Relaxed structures from a DFT study of one Li atom on free-standing monolayer 1H-TaS2 with one Ta vacancy

They can include metastable forms and reference structures, such as a clean host or a free molecule. Learned potentials proposed many of the starting structures, and made any amorphous part.

A slab (LiS32Ta15), relaxed in rev-vdW-DF2:
48
Lattice="13.3021 0 0 -6.6511 11.52 0 0 0 17" pbc="T T F"
S -4.876 10.513 6.35
S 4.863 10.508 6.344
S 4.978 4.813 6.426
S 8.303 4.822 6.431
S -3.313 7.62 6.446
S 3.302 7.621 6.444
S 6.647 7.727 6.437
S -1.662 10.602 6.426
S 1.65 10.606 6.427
S 3.24 1.92 6.533
S 10.053 1.923 6.528
S 6.651 1.972 6.458
S -1.622 4.754 6.508
S 1.614 4.75 6.504
S -0.009 7.649 6.484
S -0.01 1.355 7.702
Ta -4.931 8.775 7.936
Ta 4.918 8.764 7.938
Ta 6.642 0.005 7.973
Ta 4.968 2.933 8.022
Ta 8.334 2.937 8.023
Ta 3.326 5.72 8.019
Ta 9.96 5.714 8.019
Ta 6.629 5.781 7.984
Ta -1.703 8.684 7.988
Ta 1.689 8.684 7.984
Ta -3.36 11.438 8.033
Ta 3.365 11.436 8.025
Ta 0.002 5.734 8.076
Ta 1.794 3.002 8.203
Ta 11.493 3.01 8.207
S 6.651 1.944 9.549
S -3.326 7.673 9.521
S -0.006 7.731 9.54
S 3.316 7.674 9.521
S 6.646 7.768 9.479
S 5.006 4.842 9.592
S 8.274 4.849 9.586
S -1.617 10.591 9.56
S 1.613 10.593 9.552
S 3.358 1.89 9.662
S 9.936 1.884 9.663
S -0.007 2.074 9.691
S -1.696 4.912 9.7
S 1.686 4.906 9.702
S -4.766 10.433 9.729
S 4.755 10.43 9.728
Li 6.646 11.344 10.656

A slab (LiS32Ta15), relaxed in rev-vdW-DF2:
48
Lattice="13.3021 0 0 -6.6511 11.52 0 0 0 17" pbc="T T F"
S 9.943 1.897 6.198
S 8.314 4.832 6.24
S -1.677 4.905 6.197
S 1.665 4.87 6.199
S 4.861 10.515 6.22
S 3.345 1.855 6.293
S 6.667 1.927 6.29
S 5.032 4.833 6.31
S -3.323 7.714 6.335
S -0.021 7.714 6.279
S 3.346 7.688 6.321
S -1.713 10.535 6.312
S 1.613 10.574 6.281
S 6.675 7.743 6.404
S -0.002 1.886 6.548
S -5.389 10.699 7.359
Ta 11.447 3.037 7.72
Ta 6.625 0.002 7.848
Ta 1.824 3.049 7.761
Ta 8.317 2.962 7.82
Ta 3.33 5.743 7.839
Ta -0.007 5.786 7.815
Ta 1.618 8.637 7.846
Ta 3.343 11.459 7.779
Ta 5.016 2.885 7.851
Ta 6.741 5.719 7.881
Ta 9.959 5.736 7.861
Ta -1.655 8.646 7.908
Ta 4.942 8.733 7.885
Ta 3.545 0.027 7.994
Ta 8.412 8.414 8.024
S -0.036 1.681 8.662
S 10.01 1.908 9.341
S 6.696 1.937 9.394
S -1.628 4.786 9.395
S 1.634 4.808 9.408
S 5.007 4.817 9.403
S 0.03 7.658 9.431
S 3.311 7.658 9.39
S -4.886 10.522 9.406
S 1.67 10.588 9.378
S 3.312 1.974 9.452
S 8.342 4.77 9.472
S -3.218 7.585 9.544
S 6.616 7.656 9.517
S -1.565 10.545 9.533
S 4.819 10.515 9.525
Li 6.458 9.625 10.803

A slab (LiS32Ta15), relaxed in rev-vdW-DF2:
48
Lattice="13.3021 0 0 -6.6511 11.52 0 0 0 17" pbc="T T F"
S -3.224 7.608 6.323
S 6.609 7.665 6.316
S -1.592 10.537 6.348
S 4.865 10.486 6.333
S 4.993 4.809 6.443
S 8.339 4.773 6.38
S 0.018 7.647 6.435
S 3.295 7.642 6.435
S 6.694 1.947 6.46
S 10.04 1.914 6.541
S 3.259 1.973 6.458
S -1.631 4.776 6.493
S 1.609 4.785 6.468
S 1.688 10.589 6.483
S -5.023 10.597 6.67
S -0.085 1.512 7.522
Ta 8.368 8.384 7.826
Ta 3.563 0.041 7.899
Ta 4.956 8.724 7.892
Ta 6.631 0.018 7.999
Ta 5 2.89 8.001
Ta 8.332 2.964 8.031
Ta 3.317 5.75 8.006
Ta 6.724 5.739 7.953
Ta 9.932 5.746 7.997
Ta -1.65 8.632 7.963
Ta 1.623 8.628 8
Ta 1.772 3.078 8.138
Ta -0.007 5.769 8.065
Ta 3.385 11.465 8.085
Ta 11.453 3.061 8.194
S -5.239 10.611 8.776
S 5.034 4.841 9.535
S -3.335 7.716 9.528
S 3.36 7.708 9.512
S 6.656 7.733 9.459
S 3.374 1.905 9.628
S 6.673 1.939 9.558
S -0.015 2.049 9.572
S 8.295 4.843 9.609
S -0.013 7.722 9.584
S -1.68 10.535 9.568
S 4.883 10.505 9.634
S 1.625 10.576 9.56
S 9.935 1.901 9.682
S -1.706 4.946 9.692
S 1.692 4.907 9.688
Li 1.681 0.706 10.684

A slab (LiS32Ta15), relaxed in rev-vdW-DF2:
48
Lattice="13.3021 0 0 -6.6511 11.52 0 0 0 17" pbc="T T F"
S 9.939 1.899 6.314
S -1.673 4.924 6.323
S 1.674 4.875 6.348
S 4.859 10.496 6.336
S 6.662 1.924 6.44
S 8.306 4.84 6.38
S -0.018 7.711 6.433
S 1.615 10.562 6.429
S 3.341 1.843 6.46
S 5.033 4.829 6.464
S -3.329 7.722 6.495
S 3.356 7.694 6.489
S 6.684 7.745 6.547
S -1.701 10.528 6.468
S 0.013 1.871 6.68
S -5.389 10.698 7.538
Ta 11.439 3.054 7.828
Ta 1.819 3.066 7.9
Ta 3.377 11.46 7.89
Ta 6.638 0 8.004
Ta 5.011 2.885 8.003
Ta 8.328 2.963 7.953
Ta 3.332 5.739 7.999
Ta 6.736 5.732 8.032
Ta 9.955 5.73 7.998
Ta -0.005 5.78 7.964
Ta 1.619 8.628 8.002
Ta -1.656 8.636 8.065
Ta 4.976 8.723 8.084
Ta -3.098 11.517 8.139
Ta 8.388 8.397 8.199
S -0.08 1.693 8.789
S 6.712 1.941 9.538
S 10.021 1.904 9.461
S -1.634 4.776 9.531
S 1.708 10.585 9.516
S 3.336 1.976 9.628
S 1.631 4.802 9.568
S 5.016 4.816 9.557
S 8.344 4.769 9.61
S 0.031 7.647 9.586
S 3.315 7.649 9.554
S -4.878 10.486 9.583
S 4.89 10.504 9.627
S -3.216 7.571 9.695
S 6.616 7.66 9.679
S -1.551 10.542 9.688
Li 1.452 1.106 10.686

A slab (LiS32Ta15), relaxed in rev-vdW-DF2:
48
Lattice="13.3021 0 0 -6.6511 11.52 0 0 0 17" pbc="T T F"
S -3.265 7.629 6.222
S -1.588 10.532 6.223
S 6.698 1.925 6.329
S 3.308 1.98 6.273
S 1.696 4.796 6.339
S 5.012 4.785 6.343
S 8.334 4.756 6.33
S 3.344 7.65 6.336
S 6.592 7.664 6.271
S 0.015 1.982 6.359
S -1.679 4.781 6.39
S 0.036 7.659 6.358
S 4.939 10.513 6.353
S -4.982 10.557 6.387
S 1.671 10.582 6.389
S 10.05 1.878 6.482
Ta 3.487 0.081 7.731
Ta 8.324 8.461 7.731
Ta -1.675 8.646 7.835
Ta 6.613 0.023 7.889
Ta 1.576 2.906 7.918
Ta 5.022 2.856 7.893
Ta 8.318 2.877 7.93
Ta 0.027 5.709 7.915
Ta 6.687 5.742 7.892
Ta 3.325 5.761 7.894
Ta 9.939 5.782 7.89
Ta 1.721 8.641 7.914
Ta 4.922 8.702 7.912
Ta -1.486 2.881 7.979
Ta 3.413 11.366 7.979
S -5.413 10.807 8.438
S 3.298 1.864 9.412
S -3.344 7.747 9.409
S -0.023 7.694 9.416
S 6.684 7.732 9.409
S -1.729 10.541 9.408
S 6.657 1.908 9.483
S 10.013 1.898 9.501
S 1.715 4.825 9.478
S 5.017 4.783 9.451
S 8.327 4.8 9.483
S -1.698 4.873 9.462
S 3.331 7.623 9.477
S 1.583 10.554 9.46
S 0.048 2.222 9.734
S 4.754 10.369 9.729
Li 11.774 0.882 10.778

A slab (LiS32Ta15), relaxed in rev-vdW-DF2:
48
Lattice="13.3021 0 0 -6.6511 11.52 0 0 0 17" pbc="T T F"
S -4.899 10.509 6.849
S 6.64 1.915 6.937
S 0 2.026 6.862
S -1.689 4.814 6.946
S 1.688 4.808 6.936
S 4.985 4.8 6.922
S 8.314 4.811 6.936
S 3.327 7.649 6.931
S -3.329 7.659 6.934
S 4.892 10.503 6.851
S -1.65 10.574 6.936
S 1.636 10.575 6.942
S 3.296 1.901 6.972
S 9.989 1.914 6.983
S 0 7.678 6.996
S 6.653 7.712 6.962
Li 13.299 0.002 8.5
Ta -1.546 2.864 8.504
Ta 1.577 2.876 8.507
Ta 4.975 2.901 8.502
Ta 8.285 2.897 8.501
Ta 0.012 5.682 8.503
Ta -3.321 5.773 8.501
Ta 3.332 5.757 8.501
Ta 6.626 5.761 8.498
Ta -4.947 8.741 8.494
Ta -1.721 8.673 8.5
Ta 1.736 8.669 8.499
Ta 4.949 8.716 8.492
Ta -3.393 11.433 8.504
Ta 3.398 11.427 8.501
Ta -0.008 11.509 8.499
S 3.299 1.901 10.037
S 9.987 1.913 10.021
S 0.001 7.681 10.005
S 6.652 7.716 10.028
S 6.641 1.914 10.065
S -1.691 4.817 10.06
S 1.69 4.814 10.07
S 4.987 4.803 10.079
S 8.312 4.813 10.065
S -3.332 7.663 10.063
S 3.331 7.655 10.065
S -4.901 10.509 10.149
S 4.896 10.507 10.14
S -1.648 10.573 10.065
S 1.636 10.576 10.056
S 0.001 2.032 10.151

A slab (LiS32Ta15), relaxed in rev-vdW-DF2:
48
Lattice="13.3021 0 0 -6.6511 11.52 0 0 0 17" pbc="T T F"
S 3.364 1.944 6.91
S 6.697 1.931 6.942
S 9.971 1.894 6.926
S -1.665 4.847 6.885
S 1.639 4.848 6.889
S 5.015 4.833 6.949
S 8.327 4.809 6.887
S -3.285 7.658 6.886
S -0.014 7.671 6.9
S 3.286 7.658 6.946
S 6.627 7.696 6.932
S -1.63 10.522 6.889
S 1.626 10.546 6.944
S 4.825 10.471 6.896
S -0.004 1.875 7.414
S -5.034 10.592 7.418
Ta 6.632 0.013 8.5
Ta 3.605 0.081 8.501
Ta 5.046 2.898 8.5
Ta 8.317 2.97 8.5
Ta 1.872 3.075 8.499
Ta 11.423 3.068 8.499
Ta 3.325 5.737 8.5
Ta 6.731 5.72 8.5
Ta -0.023 5.787 8.5
Ta 9.975 5.759 8.5
Ta 8.379 8.372 8.501
Ta -1.65 8.614 8.5
Ta 1.565 8.593 8.5
Ta 4.921 8.617 8.497
Li 6.229 11.283 8.498
Ta 3.265 11.478 8.502
S -0.003 1.874 9.582
S -5.034 10.592 9.585
S 3.363 1.945 10.09
S 6.697 1.931 10.058
S 9.972 1.894 10.074
S -1.664 4.847 10.114
S 1.639 4.847 10.11
S 5.015 4.833 10.05
S 8.327 4.809 10.112
S -3.285 7.657 10.115
S -0.014 7.671 10.1
S 3.288 7.659 10.051
S 6.625 7.696 10.067
S -1.629 10.522 10.112
S 1.626 10.546 10.057
S 4.826 10.471 10.102

A slab (LiS32Ta15), relaxed in rev-vdW-DF2:
48
Lattice="13.3021 0 0 -6.6511 11.52 0 0 0 17" pbc="T T F"
S -0.002 2.055 6.346
S 4.869 10.491 6.345
S 6.639 1.923 6.427
S 9.995 1.908 6.434
S 1.682 4.79 6.421
S 8.304 4.807 6.427
S -1.725 4.856 6.444
S 3.342 7.666 6.42
S 1.582 10.584 6.443
S 3.26 1.856 6.523
S 5.011 4.786 6.45
S -0.051 7.708 6.476
S -3.37 7.759 6.502
S 6.673 7.766 6.523
S -1.755 10.557 6.502
S -5.51 10.858 7.715
Ta -1.533 2.88 7.933
Ta 3.388 11.406 7.932
Ta 6.596 0.034 8.013
Ta 1.56 2.903 8.028
Ta 4.992 2.853 8.015
Ta 8.31 2.881 7.978
Ta 0.009 5.73 7.982
Ta 3.301 5.773 7.967
Ta 6.676 5.768 8.015
Ta 9.919 5.788 8.013
Ta 1.693 8.646 7.982
Ta 4.916 8.716 8.027
Ta -1.702 8.662 8.072
Ta 3.479 0.063 8.201
Ta 8.335 8.473 8.201
S 10.028 1.889 9.472
S -1.687 4.819 9.513
S 4.986 4.8 9.543
S 0.019 7.668 9.54
S 1.633 10.57 9.512
S 6.678 1.934 9.577
S 1.69 4.836 9.555
S 8.314 4.768 9.578
S 3.308 7.637 9.555
S 3.292 1.977 9.661
S -0.018 2.193 9.725
S -3.269 7.614 9.697
S 6.583 7.679 9.661
S 4.743 10.437 9.724
S -4.874 10.493 9.698
S -1.579 10.543 9.697
Li 13.124 0.101 10.655
